Relaxed point defects in Ca4CN4 (Pnma)

Each is one defect in a periodic cell, named by the atoms that it adds and removes. Nearby atoms may have rearranged, and its site needn't be the most stable one. Unless it was free, the lattice is the bulk crystal's, which may come from another functional.

One N vacancy (C12Ca48N47, charge +3), relaxed in r2SCAN+rVV10:
107
Lattice="0 -10.7188 0 -11.1371 0 0 0 0 -13.7835" pbc="T T T"
N -2.732 -8.066 -13.069
N -2.735 -0.859 -13.063
N -2.71 -4.464 -13.025
Ca -0.92 -9.824 -12.898
Ca -0.896 -6.235 -12.868
Ca -0.893 -2.693 -12.868
N -6.045 -6.302 -12.302
N -10.518 -4.465 -12.25
N -6.044 -2.632 -12.301
N -10.582 -8.029 -12.224
N -10.579 -0.899 -12.221
Ca -9.106 -9.82 -11.801
C -2.826 -8.062 -11.831
Ca -8.911 -6.262 -11.786
C -2.768 -4.466 -11.781
Ca -8.91 -2.671 -11.789
C -2.825 -0.872 -11.825
Ca -5.67 -4.468 -10.78
N -2.89 -8.061 -10.602
Ca -5.499 -7.846 -10.62
N -2.774 -4.469 -10.555
Ca -5.495 -1.09 -10.62
N -2.885 -0.884 -10.597
N -7.898 -8.197 -10.367
N -7.892 -0.728 -10.37
N -8.164 -4.464 -10.159
Ca -0.385 -8.034 -9.866
Ca -0.275 -4.466 -9.87
Ca -0.385 -0.897 -9.863
C -8.179 -8.104 -9.174
C -8.178 -0.825 -9.178
C -8.275 -4.464 -8.937
Ca -3.298 -9.826 -8.729
Ca -3.274 -6.221 -8.747
Ca -3.271 -2.712 -8.745
N -0.708 -9.825 -8.364
N -0.689 -6.257 -8.371
N -4.976 -4.465 -8.402
N -0.686 -2.676 -8.371
N -4.952 -8.025 -8.347
N -4.953 -0.906 -8.346
N -8.398 -8.019 -7.955
N -8.401 -0.914 -7.961
Ca -6.494 -9.824 -7.808
Ca -6.499 -6.251 -7.766
Ca -6.496 -2.681 -7.765
N -8.324 -4.465 -7.695
Ca -9.859 -9.823 -7.039
Ca -9.88 -6.267 -7.016
Ca -9.88 -2.665 -7.018
Ca -1.233 -4.466 -6.771
Ca -1.235 -8.049 -6.743
Ca -1.236 -0.883 -6.744
N -2.898 -6.246 -6.19
N -2.897 -2.685 -6.188
N -2.884 -9.824 -6.117
Ca -4.755 -8.041 -5.962
Ca -4.756 -4.463 -5.995
Ca -4.756 -0.891 -5.957
N -6.33 -9.822 -5.388
N -10.415 -8.048 -5.371
N -6.26 -6.258 -5.381
N -10.477 -4.463 -5.388
N -6.265 -2.673 -5.382
N -10.412 -0.884 -5.372
C -2.9 -9.824 -4.873
C -2.856 -6.242 -4.949
Ca -7.892 -4.467 -4.922
C -2.856 -2.688 -4.948
Ca -7.888 -8.015 -4.832
Ca -7.881 -0.912 -4.826
Ca -10.807 -9.825 -3.875
Ca -10.871 -6.235 -3.901
Ca -10.873 -2.694 -3.897
N -2.869 -6.24 -3.723
N -2.871 -2.689 -3.721
N -2.985 -9.823 -3.649
Ca -5.499 -9.827 -3.057
N -8.424 -6.226 -3.128
N -8.425 -2.702 -3.129
Ca -5.364 -6.224 -3.035
Ca -5.367 -2.698 -3.036
N -8.362 -9.823 -2.855
Ca -2.179 -7.986 -2.089
Ca -2.177 -0.942 -2.09
Ca -2.241 -4.464 -2.02
C -8.404 -6.208 -1.907
C -8.404 -2.721 -1.908
C -8.267 -9.824 -1.634
N -0.642 -9.824 -1.503
N -4.995 -8.038 -1.528
N -0.631 -6.26 -1.501
N -4.953 -4.464 -1.518
N -0.633 -2.668 -1.5
N -4.995 -0.889 -1.523
Ca -10.284 -8.02 -0.876
Ca -10.291 -4.463 -0.868
Ca -10.284 -0.91 -0.875
N -8.443 -6.196 -0.66
N -8.443 -2.733 -0.66
N -8.238 -9.824 -0.38
Ca -4.057 -9.822 -0.368
Ca -6.804 -7.823 -0.154
Ca -6.805 -1.107 -0.154
Ca -4.225 -6.238 -0.003
Ca -6.759 -4.464 -0.027
Ca -4.225 -2.691 -0.003

One N vacancy (C12Ca48N47, charge -3), relaxed in r2SCAN+rVV10:
107
Lattice="0 -10.7188 0 -11.1371 0 0 0 0 -13.7835" pbc="T T T"
Ca -4.227 -6.206 -13.729
Ca -4.249 -2.614 -13.659
Ca -4.303 -9.855 -13.618
N -2.705 -8.017 -13.064
N -2.685 -0.786 -13.137
Ca -0.889 -9.792 -12.928
Ca -0.879 -6.216 -12.868
N -2.729 -4.42 -12.928
Ca -0.966 -2.547 -12.768
N -10.542 -7.999 -12.261
N -6.075 -6.264 -12.317
N -6.188 -2.641 -12.311
N -10.436 -0.847 -12.316
N -10.554 -4.409 -12.233
Ca -8.873 -6.199 -11.991
Ca -8.981 -9.772 -11.855
Ca -8.864 -2.664 -11.871
C -2.719 -7.971 -11.823
C -2.998 -0.594 -11.825
C -2.735 -4.51 -11.691
Ca -5.76 -4.466 -10.851
N -2.486 -1.27 -10.787
Ca -5.644 -0.982 -10.77
Ca -5.738 -7.924 -10.737
N -2.661 -7.87 -10.602
N -2.699 -4.619 -10.474
N -8.234 -7.959 -10.165
N -8.189 -4.465 -10.224
N -8.221 -0.878 -10.088
Ca -0.197 -8.008 -9.912
Ca -0.193 -4.494 -9.867
Ca -0.249 -0.978 -9.947
Ca -3.236 -9.977 -9.298
C -8.293 -4.49 -9.005
C -8.307 -8.024 -8.943
Ca -3.23 -2.71 -8.93
C -8.282 -0.916 -8.864
Ca -3.329 -6.282 -8.79
N -0.676 -9.86 -8.485
N -4.971 -8.042 -8.422
N -4.985 -4.508 -8.373
N -4.908 -0.946 -8.439
N -0.576 -6.28 -8.344
N -0.574 -2.731 -8.344
Ca -6.41 -9.849 -7.841
N -8.347 -4.51 -7.763
Ca -6.437 -2.733 -7.77
N -8.32 -8.092 -7.7
Ca -6.488 -6.272 -7.737
N -8.269 -0.934 -7.618
Ca -9.903 -9.862 -6.998
Ca -1.28 -8.106 -6.87
Ca -9.857 -6.288 -6.907
Ca -9.849 -2.737 -6.901
Ca -1.262 -0.916 -6.868
Ca -1.218 -4.505 -6.799
N -2.892 -6.293 -6.222
N -2.861 -2.739 -6.196
N -2.808 -9.867 -6.038
Ca -4.732 -8.093 -5.988
Ca -4.765 -4.494 -5.957
Ca -4.68 -0.902 -6.026
N -6.202 -9.861 -5.423
N -10.541 -8.1 -5.436
N -10.543 -0.905 -5.425
N -6.247 -6.297 -5.322
N -10.497 -4.502 -5.31
N -6.177 -2.693 -5.34
C -2.833 -6.28 -4.979
C -2.81 -2.662 -4.956
Ca -7.812 -0.93 -4.943
C -2.848 -9.845 -4.795
Ca -7.9 -8.054 -4.772
Ca -7.936 -4.63 -4.445
Ca -10.89 -9.853 -3.899
Ca -11.008 -2.654 -3.875
Ca -10.96 -6.327 -3.847
N -2.833 -6.26 -3.755
N -2.804 -2.574 -3.732
N -2.948 -9.819 -3.576
N -8.578 -2.531 -3.2
N -8.334 -9.976 -3.14
Ca -5.395 -9.818 -2.961
N -8.754 -6.606 -3
Ca -5.352 -6.208 -2.958
Ca -5.262 -2.649 -2.992
C -8.188 -5.923 -1.998
Ca -2.257 -4.417 -1.985
C -8.471 -2.627 -1.985
C -8.347 -9.863 -1.92
Ca -2.278 -8.023 -1.926
Ca -2.259 -0.843 -1.82
N -0.578 -9.772 -1.559
N -4.93 -8.01 -1.501
N -4.72 -4.409 -1.536
N -0.635 -2.63 -1.503
N -5.048 -0.874 -1.474
N -0.745 -6.214 -1.444
Ca -10.191 -7.888 -1.025
Ca -10.289 -4.438 -0.88
Ca -10.272 -0.869 -0.906
N -8.385 -9.768 -0.68
N -8.441 -6.138 -0.666
N -8.447 -2.659 -0.742
Ca -6.784 -4.47 -0.295
Ca -6.852 -7.847 -0.219
Ca -6.872 -0.963 -0.12

One N vacancy (C12Ca48N47, charge +1), relaxed in r2SCAN+rVV10:
107
Lattice="0 -10.7188 0 -11.1371 0 0 0 0 -13.7835" pbc="T T T"
Ca -4.286 -6.24 -13.748
Ca -4.285 -2.686 -13.746
N -2.711 -8.042 -13.089
N -2.711 -0.885 -13.09
N -2.714 -4.465 -13.05
Ca -0.895 -9.823 -12.9
Ca -0.87 -6.244 -12.881
Ca -0.873 -2.684 -12.883
N -10.533 -8.04 -12.264
N -6.141 -6.273 -12.285
N -10.504 -4.462 -12.273
N -6.139 -2.658 -12.284
N -10.533 -0.89 -12.262
Ca -9.005 -9.824 -11.806
C -2.767 -8.025 -11.847
Ca -8.881 -6.253 -11.802
C -2.747 -4.466 -11.805
Ca -8.877 -2.675 -11.804
C -2.767 -0.905 -11.847
Ca -5.734 -4.466 -10.783
Ca -5.655 -7.932 -10.7
Ca -5.655 -0.997 -10.702
N -2.765 -7.999 -10.62
N -2.724 -4.467 -10.58
N -2.767 -0.935 -10.621
N -8.172 -8.059 -10.142
N -8.239 -4.463 -10.096
N -8.171 -0.868 -10.142
Ca -0.27 -8.032 -9.894
Ca -0.222 -4.463 -9.89
Ca -0.273 -0.9 -9.892
Ca -3.297 -9.824 -8.86
C -8.274 -8.045 -8.919
C -8.296 -4.465 -8.871
C -8.274 -0.885 -8.919
Ca -3.284 -6.234 -8.819
Ca -3.281 -2.698 -8.82
N -0.656 -9.825 -8.409
N -4.929 -8.028 -8.391
N -0.639 -6.25 -8.397
N -4.942 -4.467 -8.395
N -0.638 -2.681 -8.396
N -4.929 -0.905 -8.391
Ca -6.448 -9.825 -7.804
Ca -6.445 -6.248 -7.778
Ca -6.447 -2.685 -7.777
N -8.303 -8.037 -7.675
N -8.304 -0.895 -7.675
N -8.292 -4.467 -7.628
Ca -9.886 -9.824 -6.988
Ca -9.891 -6.258 -6.973
Ca -9.889 -2.675 -6.973
Ca -1.239 -8.042 -6.805
Ca -1.23 -4.466 -6.801
Ca -1.239 -0.891 -6.806
N -2.858 -9.826 -6.169
N -2.86 -6.253 -6.183
N -2.86 -2.68 -6.183
Ca -4.713 -8.042 -5.984
Ca -4.712 -4.466 -5.987
Ca -4.713 -0.89 -5.985
N -6.24 -9.827 -5.401
N -10.485 -8.045 -5.376
N -6.222 -6.25 -5.389
N -10.498 -4.466 -5.377
N -6.221 -2.679 -5.389
N -10.485 -0.886 -5.377
C -2.843 -9.825 -4.925
Ca -7.85 -8.04 -4.915
C -2.833 -6.253 -4.94
Ca -7.854 -4.463 -4.922
C -2.834 -2.677 -4.94
Ca -7.85 -0.894 -4.914
Ca -10.886 -9.822 -3.881
Ca -10.912 -6.25 -3.891
Ca -10.912 -2.682 -3.889
N -2.894 -9.824 -3.7
N -2.867 -6.253 -3.714
N -2.868 -2.676 -3.714
N -8.425 -6.25 -3.176
N -8.425 -2.681 -3.175
N -8.373 -9.825 -3.085
Ca -5.422 -9.822 -3.032
Ca -5.37 -6.241 -3.022
Ca -5.372 -2.691 -3.024
Ca -2.239 -8.025 -2.01
C -8.401 -6.242 -1.953
Ca -2.261 -4.465 -1.993
C -8.402 -2.687 -1.951
Ca -2.234 -0.904 -2.009
C -8.352 -9.824 -1.859
N -0.634 -9.822 -1.507
N -4.985 -8.041 -1.513
N -0.636 -6.254 -1.502
N -4.958 -4.465 -1.512
N -0.637 -2.677 -1.501
N -4.983 -0.887 -1.515
Ca -10.276 -8.035 -0.888
Ca -10.275 -4.464 -0.89
Ca -10.279 -0.894 -0.89
N -8.432 -6.237 -0.707
N -8.432 -2.691 -0.706
N -8.378 -9.823 -0.61
Ca -4.237 -9.823 -0.093
Ca -6.813 -7.942 -0.105
Ca -6.806 -4.464 -0.056
Ca -6.813 -0.988 -0.105

One N vacancy (C12Ca48N47, charge -1, atomic moments summing to 0.9 μB), relaxed in r2SCAN+rVV10:
107
Lattice="0 -10.7188 0 -11.1371 0 0 0 0 -13.7835" pbc="T T T"
Ca -4.315 -9.826 -13.746
Ca -4.329 -6.257 -13.717
Ca -4.327 -2.672 -13.717
N -2.729 -4.464 -13.05
N -2.742 -8.04 -13.047
N -2.743 -0.889 -13.042
Ca -0.913 -9.825 -12.943
Ca -0.894 -6.261 -12.916
Ca -0.897 -2.67 -12.919
N -6.155 -9.824 -12.265
N -10.545 -8.048 -12.322
N -10.521 -4.463 -12.309
N -10.546 -0.886 -12.323
N -6.189 -6.248 -12.246
N -6.189 -2.685 -12.248
Ca -8.919 -9.826 -11.863
C -2.747 -8.033 -11.804
Ca -8.903 -6.258 -11.829
C -2.745 -4.466 -11.804
Ca -8.902 -2.674 -11.828
C -2.747 -0.9 -11.8
Ca -5.766 -8.037 -10.76
Ca -5.765 -0.895 -10.762
Ca -5.77 -4.468 -10.735
N -2.695 -8.023 -10.58
N -2.706 -4.469 -10.58
N -2.694 -0.916 -10.576
N -8.294 -8.059 -10.15
N -8.293 -0.874 -10.152
N -8.309 -4.465 -10.062
Ca -0.237 -8.048 -9.868
Ca -0.199 -4.468 -9.902
Ca -0.237 -0.885 -9.865
Ca -3.288 -9.827 -8.92
C -8.286 -8.039 -8.925
C -8.286 -0.894 -8.926
Ca -3.265 -6.267 -8.8
C -8.279 -4.466 -8.834
Ca -3.264 -2.667 -8.799
N -0.595 -6.256 -8.403
N -4.908 -4.465 -8.352
N -0.596 -2.68 -8.402
N -0.667 -9.825 -8.328
N -4.873 -8.06 -8.341
N -4.873 -0.876 -8.339
Ca -6.386 -9.827 -7.749
N -8.241 -8.025 -7.683
Ca -6.36 -6.294 -7.708
Ca -6.361 -2.639 -7.706
N -8.241 -0.908 -7.685
N -8.215 -4.467 -7.592
Ca -9.819 -9.827 -6.987
Ca -9.854 -6.264 -6.99
Ca -9.853 -2.667 -6.991
Ca -1.197 -4.469 -6.835
Ca -1.243 -8.104 -6.691
Ca -1.242 -0.828 -6.689
N -2.816 -6.227 -6.192
N -2.815 -2.709 -6.192
Ca -4.677 -4.468 -5.947
Ca -4.607 -8.132 -5.815
Ca -4.608 -0.8 -5.813
N -6.288 -9.824 -5.412
N -10.366 -8.017 -5.407
N -10.469 -4.464 -5.39
N -10.364 -0.918 -5.406
N -6.171 -6.264 -5.339
N -6.171 -2.671 -5.339
C -2.441 -9.833 -4.953
C -2.833 -6.217 -4.951
C -2.836 -2.717 -4.952
Ca -7.841 -8.037 -4.912
Ca -7.82 -4.467 -4.932
Ca -7.84 -0.895 -4.912
N -3.362 -9.822 -4.058
Ca -10.963 -9.827 -3.985
Ca -10.876 -6.253 -3.912
Ca -10.874 -2.678 -3.91
N -2.939 -6.196 -3.73
N -2.946 -2.737 -3.731
N -8.405 -9.824 -3.134
N -8.403 -6.228 -3.145
N -8.402 -2.702 -3.144
Ca -5.461 -9.825 -2.995
Ca -5.415 -6.241 -2.976
Ca -5.417 -2.689 -2.978
Ca -2.346 -8.063 -2.162
Ca -2.345 -0.865 -2.169
Ca -2.294 -4.465 -1.996
C -8.403 -9.825 -1.91
C -8.396 -6.246 -1.919
C -8.395 -2.686 -1.918
N -0.732 -9.823 -1.606
N -4.97 -8.031 -1.494
N -0.668 -6.255 -1.544
N -4.975 -4.464 -1.479
N -0.669 -2.677 -1.547
N -4.971 -0.9 -1.495
Ca -10.331 -8.042 -0.954
Ca -10.334 -0.888 -0.957
Ca -10.3 -4.466 -0.923
N -8.465 -9.826 -0.666
N -8.449 -6.26 -0.677
N -8.449 -2.672 -0.676
Ca -6.82 -8.039 -0.031
Ca -6.821 -4.467 -0.021
Ca -6.819 -0.89 -0.031

One N vacancy (C12Ca48N47, charge +2, atomic moments summing to 0.2 μB), relaxed in r2SCAN+rVV10:
107
Lattice="0 -10.7188 0 -11.1371 0 0 0 0 -13.7835" pbc="T T T"
Ca -4.253 -6.237 -13.765
Ca -4.251 -2.693 -13.765
N -2.716 -8.053 -13.083
N -2.716 -0.875 -13.084
N -2.707 -4.464 -13.034
Ca -0.911 -9.824 -12.902
Ca -0.879 -6.24 -12.872
Ca -0.88 -2.689 -12.873
N -6.081 -6.286 -12.289
N -10.51 -4.464 -12.264
N -6.079 -2.645 -12.29
N -10.556 -8.036 -12.239
N -10.557 -0.893 -12.237
Ca -9.057 -9.825 -11.81
C -2.8 -8.043 -11.844
Ca -8.895 -6.254 -11.797
C -2.757 -4.465 -11.79
Ca -8.893 -2.674 -11.797
C -2.8 -0.888 -11.844
Ca -5.698 -4.466 -10.779
Ca -5.562 -7.91 -10.678
Ca -5.562 -1.02 -10.68
N -2.846 -8.031 -10.616
N -2.754 -4.467 -10.565
N -2.846 -0.904 -10.617
N -8.004 -8.133 -10.271
N -8.002 -0.794 -10.272
N -8.199 -4.464 -10.131
Ca -0.347 -8.036 -9.881
Ca -0.251 -4.465 -9.879
Ca -0.348 -0.895 -9.878
C -8.219 -8.075 -9.064
C -8.218 -0.854 -9.065
C -8.287 -4.465 -8.907
Ca -3.302 -9.826 -8.792
Ca -3.288 -6.23 -8.784
Ca -3.284 -2.701 -8.783
N -0.691 -9.824 -8.385
N -4.948 -8.03 -8.371
N -0.669 -6.253 -8.384
N -4.959 -4.464 -8.396
N -0.668 -2.679 -8.384
N -4.947 -0.904 -8.372
Ca -6.483 -9.827 -7.81
N -8.364 -8.024 -7.831
Ca -6.475 -6.248 -7.779
Ca -6.477 -2.682 -7.777
N -8.365 -0.909 -7.833
N -8.313 -4.466 -7.664
Ca -9.876 -9.826 -7.016
Ca -9.889 -6.263 -6.992
Ca -9.888 -2.667 -6.994
Ca -1.232 -8.043 -6.774
Ca -1.235 -4.466 -6.786
Ca -1.231 -0.889 -6.777
N -2.88 -9.825 -6.16
N -2.882 -6.252 -6.186
N -2.883 -2.679 -6.185
Ca -4.741 -8.036 -5.976
Ca -4.736 -4.466 -5.993
Ca -4.744 -0.894 -5.975
N -6.289 -9.823 -5.396
N -10.446 -8.049 -5.371
N -6.251 -6.254 -5.386
N -10.491 -4.465 -5.385
N -6.251 -2.678 -5.386
N -10.446 -0.882 -5.37
C -2.865 -9.825 -4.916
Ca -7.875 -8.032 -4.857
C -2.845 -6.252 -4.944
Ca -7.883 -4.465 -4.917
C -2.845 -2.679 -4.943
Ca -7.871 -0.899 -4.857
Ca -10.851 -9.824 -3.877
Ca -10.892 -6.242 -3.898
Ca -10.893 -2.689 -3.896
N -2.914 -9.824 -3.691
N -2.864 -6.252 -3.718
N -2.864 -2.677 -3.717
N -8.427 -6.236 -3.144
N -8.428 -2.694 -3.144
Ca -5.444 -9.825 -3.043
Ca -5.367 -6.238 -3.028
Ca -5.367 -2.691 -3.03
N -8.368 -9.824 -2.948
Ca -2.213 -8.014 -2.04
Ca -2.243 -4.464 -2.016
Ca -2.211 -0.916 -2.039
C -8.398 -6.228 -1.922
C -8.398 -2.702 -1.922
C -8.308 -9.824 -1.724
N -0.629 -9.823 -1.507
N -4.98 -8.047 -1.519
N -0.634 -6.258 -1.499
N -4.945 -4.464 -1.521
N -0.633 -2.673 -1.499
N -4.98 -0.882 -1.518
Ca -10.277 -8.027 -0.885
Ca -10.275 -4.465 -0.883
Ca -10.277 -0.902 -0.885
N -8.428 -6.223 -0.675
N -8.429 -2.707 -0.675
N -8.314 -9.824 -0.473
Ca -4.197 -9.823 -0.17
Ca -6.795 -7.881 -0.119
Ca -6.796 -1.048 -0.118
Ca -6.776 -4.465 -0.039

One N vacancy (C12Ca48N47, charge -2, atomic moments summing to 0.5 μB), loosely relaxed in r2SCAN+rVV10:
107
Lattice="0 -10.7188 0 -11.1371 0 0 0 0 -13.7835" pbc="T T T"
Ca -4.301 -9.827 -13.768
Ca -4.321 -6.268 -13.722
Ca -4.317 -2.655 -13.731
N -2.725 -4.46 -13.054
N -2.762 -8.041 -12.986
N -2.768 -0.887 -12.969
Ca -0.937 -9.825 -12.947
Ca -0.908 -6.267 -12.927
Ca -0.91 -2.659 -12.934
N -6.148 -9.824 -12.279
N -10.558 -8.043 -12.33
N -10.537 -4.463 -12.318
N -6.181 -2.683 -12.254
N -10.562 -0.887 -12.334
N -6.188 -6.249 -12.248
Ca -8.942 -9.827 -11.877
Ca -8.919 -6.253 -11.839
C -2.751 -4.465 -11.809
Ca -8.921 -2.676 -11.843
C -2.736 -8.039 -11.744
C -2.738 -0.896 -11.728
Ca -5.765 -8.04 -10.764
Ca -5.763 -0.893 -10.77
Ca -5.76 -4.466 -10.733
N -2.725 -4.472 -10.584
N -2.657 -8.037 -10.522
N -2.655 -0.906 -10.507
N -8.305 -8.059 -10.179
N -8.299 -0.875 -10.19
N -8.311 -4.464 -10.073
Ca -0.216 -4.467 -9.913
Ca -0.218 -8.053 -9.843
Ca -0.222 -0.885 -9.832
C -8.289 -8.031 -8.954
C -8.286 -0.901 -8.964
Ca -3.296 -9.827 -8.854
Ca -3.269 -6.284 -8.782
C -8.28 -4.467 -8.845
Ca -3.263 -2.651 -8.775
N -4.906 -8.052 -8.383
N -0.594 -6.247 -8.405
N -0.594 -2.694 -8.407
N -4.906 -0.886 -8.378
N -0.593 -9.824 -8.31
N -4.894 -4.466 -8.337
Ca -6.383 -9.827 -7.768
N -8.242 -8.01 -7.713
Ca -6.347 -6.3 -7.703
Ca -6.352 -2.635 -7.708
N -8.24 -0.922 -7.724
N -8.217 -4.469 -7.603
Ca -9.776 -9.828 -6.981
Ca -9.855 -6.269 -6.995
Ca -9.856 -2.659 -7.001
Ca -1.193 -4.463 -6.837
Ca -1.242 -8.149 -6.657
Ca -1.242 -0.773 -6.622
N -2.81 -6.243 -6.204
N -2.809 -2.692 -6.204
Ca -4.671 -4.467 -5.931
Ca -4.577 -8.199 -5.781
Ca -4.583 -0.743 -5.787
N -6.323 -9.826 -5.435
N -10.336 -8.013 -5.402
N -10.47 -4.465 -5.392
N -10.305 -0.919 -5.406
N -6.168 -6.265 -5.328
N -6.174 -2.672 -5.337
C -2.839 -6.216 -4.965
C -2.852 -2.722 -4.965
C -2.407 -9.874 -4.874
Ca -7.837 -8.033 -4.907
Ca -7.823 -4.469 -4.934
Ca -7.835 -0.897 -4.904
Ca -10.931 -9.833 -3.98
N -3.412 -9.798 -4.022
Ca -10.862 -6.252 -3.918
Ca -10.853 -2.674 -3.921
N -2.959 -6.177 -3.746
N -3.002 -2.78 -3.749
N -8.382 -9.822 -3.118
N -8.401 -6.219 -3.131
N -8.39 -2.712 -3.131
Ca -5.464 -9.817 -2.996
Ca -5.416 -6.241 -2.976
Ca -5.431 -2.692 -2.979
Ca -2.365 -0.805 -2.351
Ca -2.372 -8.111 -2.286
Ca -2.296 -4.464 -2.01
C -8.399 -9.823 -1.893
C -8.398 -6.241 -1.905
C -8.394 -2.689 -1.904
N -0.723 -9.819 -1.596
N -0.665 -6.25 -1.559
N -0.663 -2.682 -1.57
N -4.986 -8.017 -1.492
N -4.977 -4.466 -1.478
N -4.99 -0.908 -1.5
Ca -10.349 -8.043 -0.963
Ca -10.353 -0.884 -0.969
Ca -10.308 -4.466 -0.933
N -8.481 -9.825 -0.651
N -8.456 -6.259 -0.664
N -8.459 -2.672 -0.663
Ca -6.814 -8.043 -0.028
Ca -6.808 -4.465 -0.012
Ca -6.816 -0.887 -0.028

One Ca vacancy (C12Ca47N48, charge -2), relaxed in r2SCAN+rVV10:
107
Lattice="0 -10.7188 0 -11.1371 0 0 0 0 -13.7835" pbc="T T T"
Ca -4.364 -9.825 -13.769
Ca -4.341 -6.261 -13.74
Ca -4.342 -2.673 -13.74
N -2.715 -8.068 -13.148
N -2.716 -0.864 -13.147
N -2.749 -4.466 -13.031
Ca -0.872 -9.826 -12.903
Ca -0.881 -6.26 -12.861
Ca -0.881 -2.673 -12.859
N -6.214 -9.826 -12.268
N -10.507 -8.042 -12.318
N -6.205 -6.248 -12.265
N -10.504 -4.467 -12.26
N -6.204 -2.687 -12.263
N -10.508 -0.891 -12.317
C -2.792 -8.005 -11.906
C -2.792 -0.931 -11.905
Ca -8.88 -9.827 -11.783
Ca -8.881 -6.26 -11.783
C -2.74 -4.468 -11.785
Ca -8.879 -2.673 -11.786
Ca -5.789 -8.033 -10.758
Ca -5.731 -4.468 -10.771
Ca -5.791 -0.902 -10.761
N -2.806 -7.926 -10.685
N -2.804 -1.015 -10.684
N -2.672 -4.471 -10.563
N -8.356 -8.072 -10.051
N -8.355 -0.86 -10.051
N -8.253 -4.465 -10.049
Ca -0.161 -8.06 -9.891
Ca -0.177 -4.466 -9.873
Ca -0.162 -0.878 -9.894
Ca -3.302 -9.826 -8.958
C -8.331 -7.995 -8.818
Ca -3.247 -6.295 -8.815
C -8.291 -4.468 -8.822
Ca -3.244 -2.644 -8.815
C -8.331 -0.941 -8.818
N -0.941 -9.829 -8.635
N -4.955 -8.039 -8.406
N -0.572 -6.256 -8.41
N -4.867 -4.468 -8.373
N -0.57 -2.678 -8.412
N -4.955 -0.899 -8.408
Ca -6.518 -9.828 -7.799
Ca -6.396 -6.238 -7.774
Ca -6.396 -2.699 -7.773
N -8.236 -7.923 -7.592
N -8.262 -4.47 -7.581
N -8.236 -1.016 -7.592
Ca -1.025 -8.188 -6.853
Ca -9.879 -6.265 -6.919
Ca -9.88 -2.674 -6.916
Ca -1.025 -0.749 -6.852
Ca -1.209 -4.467 -6.817
N -2.781 -6.324 -6.198
N -2.781 -2.613 -6.199
N -2.733 -9.829 -6.062
Ca -4.677 -8.073 -6.014
Ca -4.653 -4.468 -5.96
Ca -4.679 -0.865 -6.012
N -6.188 -9.827 -5.429
N -6.168 -6.249 -5.398
N -10.495 -4.47 -5.378
N -6.168 -2.688 -5.399
N -10.494 -7.898 -5.231
N -10.494 -1.036 -5.23
Ca -7.932 -8.085 -5.051
Ca -7.93 -0.854 -5.051
C -2.787 -6.291 -4.957
C -2.787 -2.644 -4.957
Ca -7.812 -4.466 -4.946
C -2.84 -9.827 -4.825
Ca -10.811 -9.824 -3.994
Ca -10.933 -6.199 -3.844
Ca -10.932 -2.741 -3.847
N -2.863 -6.241 -3.732
N -2.862 -2.69 -3.732
N -3.019 -9.825 -3.613
N -8.354 -9.827 -3.229
N -8.348 -6.222 -3.167
N -8.349 -2.714 -3.167
Ca -5.479 -9.827 -3.019
Ca -5.414 -6.263 -3.026
Ca -5.415 -2.67 -3.027
C -8.372 -9.827 -2.004
Ca -2.256 -8.046 -1.993
Ca -2.298 -4.465 -1.973
Ca -2.258 -0.889 -1.993
C -8.373 -6.231 -1.944
C -8.373 -2.703 -1.943
N -0.634 -9.829 -1.522
N -5.028 -8.029 -1.507
N -0.671 -6.235 -1.454
N -4.964 -4.467 -1.511
N -0.671 -2.695 -1.454
N -5.027 -0.904 -1.506
Ca -10.288 -8.036 -0.931
Ca -10.294 -4.466 -0.86
Ca -10.285 -0.899 -0.929
N -8.431 -9.826 -0.761
N -8.449 -6.243 -0.699
N -8.45 -2.689 -0.698
Ca -6.858 -8.037 -0.047
Ca -6.831 -4.465 -0.048
Ca -6.859 -0.898 -0.046
